Relaxed structures: P4/mmm TiAl(101) on Fddd TiGe2(001)

3 cells of TiAl(101) on 2 of TiGe2(001), with [10-1] along [100]; the film is strained by +2.0% and +1.6% in the plane and −0.6% along its normal. The learned potential PET-MAD placed the film on the substrate, for up to three pairs of terminations. DFT then relaxed up to 6 Å on each side of the interface, with the rest of the substrate held and the rest of the film rigid, and the same atoms of each slab alone.

The interface (15 Al, 24 Ge and 27 Ti atoms), relaxed in r2SCAN+rVV10:
66
Lattice="-2.5294 4.3312 0 -7.4165 -4.3312 0 0 0 35.84" pbc="T T F"
Ge -4.935 -2.736 6.766
Ge -7.45 -1.593 6.772
Ge -2.492 1.595 6.766
Ge -5.006 2.739 6.772
Ti -4.973 -0.003 6.931
Ti -2.53 4.328 6.931
Ge -7.478 -2.897 9.01
Ge -4.911 -1.442 9.011
Ti -7.459 -0.001 8.954
Ti -2.486 -0.001 8.954
Ge -5.034 1.434 9.01
Ge -2.467 2.889 9.011
Ge -6.238 -0.736 11.147
Ge -1.265 -0.736 11.147
Ge -8.683 0.734 11.148
Ge -3.711 0.734 11.148
Ti -3.708 -2.165 11.167
Ti -1.265 2.166 11.167
Ti -6.198 -2.164 13.304
Ge -8.719 -0.715 13.327
Ge -6.216 0.714 13.337
Ge -1.256 0.709 13.342
Ge -3.723 -0.715 13.362
Ti -3.759 2.163 13.351
Ge -4.963 -2.856 15.485
Ge -7.446 -1.457 15.47
Ti -2.53 4.328 15.526
Ti -4.988 -0.001 15.551
Ge -2.504 1.454 15.578
Ge -4.993 2.866 15.588
Ti -7.423 0.003 17.552
Ti -2.4 -0.011 17.728
Ge -7.433 -2.843 17.809
Ge -5.001 -1.441 17.795
Ge -4.95 1.371 17.834
Ge -2.454 2.93 17.832
Al -6.622 -1.298 19.932
Ti -6.635 1.558 19.879
Al -4.036 0.01 20.041
Ti -9.107 0.1 19.953
Al -1.622 1.423 20.021
Ti -4.05 2.761 19.962
Al -5.733 -2.802 22.23
Ti -8.233 -1.403 22.212
Al -3.258 -1.38 22.248
Ti -5.749 0.086 22.237
Al -0.788 0.052 22.254
Ti -3.289 1.517 22.32
Ti -7.422 -2.764 24.541
Ti -4.95 -1.321 24.541
Al -7.45 0.123 24.541
Ti -2.477 0.123 24.541
Al -4.978 1.567 24.541
Al -2.506 3.011 24.541
Al -6.637 -1.268 26.834
Ti -9.138 0.17 26.812
Al -4.165 0.176 26.834
Ti -6.666 1.614 26.812
Al -1.693 1.619 26.834
Ti -4.194 3.058 26.812
Ti -8.331 -1.218 29.065
Ti -5.859 0.225 29.065
Ti -3.386 1.669 29.065
Al -5.838 -2.645 29.175
Al -3.366 -1.201 29.175
Al -0.894 0.242 29.175

The strained slab of P4/mmm TiAl(101) alone (15 Al and 15 Ti atoms), relaxed in r2SCAN+rVV10:
30
Lattice="-2.5294 4.3312 0 -7.4165 -4.3312 0 0 0 22.4" pbc="T T F"
Al -6.543 -1.456 6.563
Al -4.071 -0.012 6.563
Al -1.598 1.431 6.564
Ti -9.056 0.011 6.675
Ti -6.585 1.454 6.674
Ti -4.114 2.897 6.675
Al -5.747 -2.818 8.901
Ti -8.246 -1.378 8.912
Al -3.275 -1.375 8.901
Ti -5.774 0.066 8.912
Al -0.803 0.069 8.9
Ti -3.302 1.51 8.912
Ti -7.438 -2.763 11.2
Ti -4.965 -1.32 11.2
Al -7.466 0.124 11.2
Ti -2.493 0.124 11.2
Al -4.994 1.568 11.2
Al -2.522 3.012 11.2
Al -6.653 -1.267 13.492
Ti -9.154 0.171 13.47
Al -4.181 0.177 13.492
Ti -6.682 1.615 13.47
Al -1.709 1.621 13.492
Ti -4.21 3.059 13.47
Ti -8.347 -1.217 15.724
Ti -5.874 0.227 15.724
Ti -3.402 1.67 15.724
Al -5.854 -2.644 15.834
Al -3.382 -1.2 15.834
Al -0.91 0.243 15.834
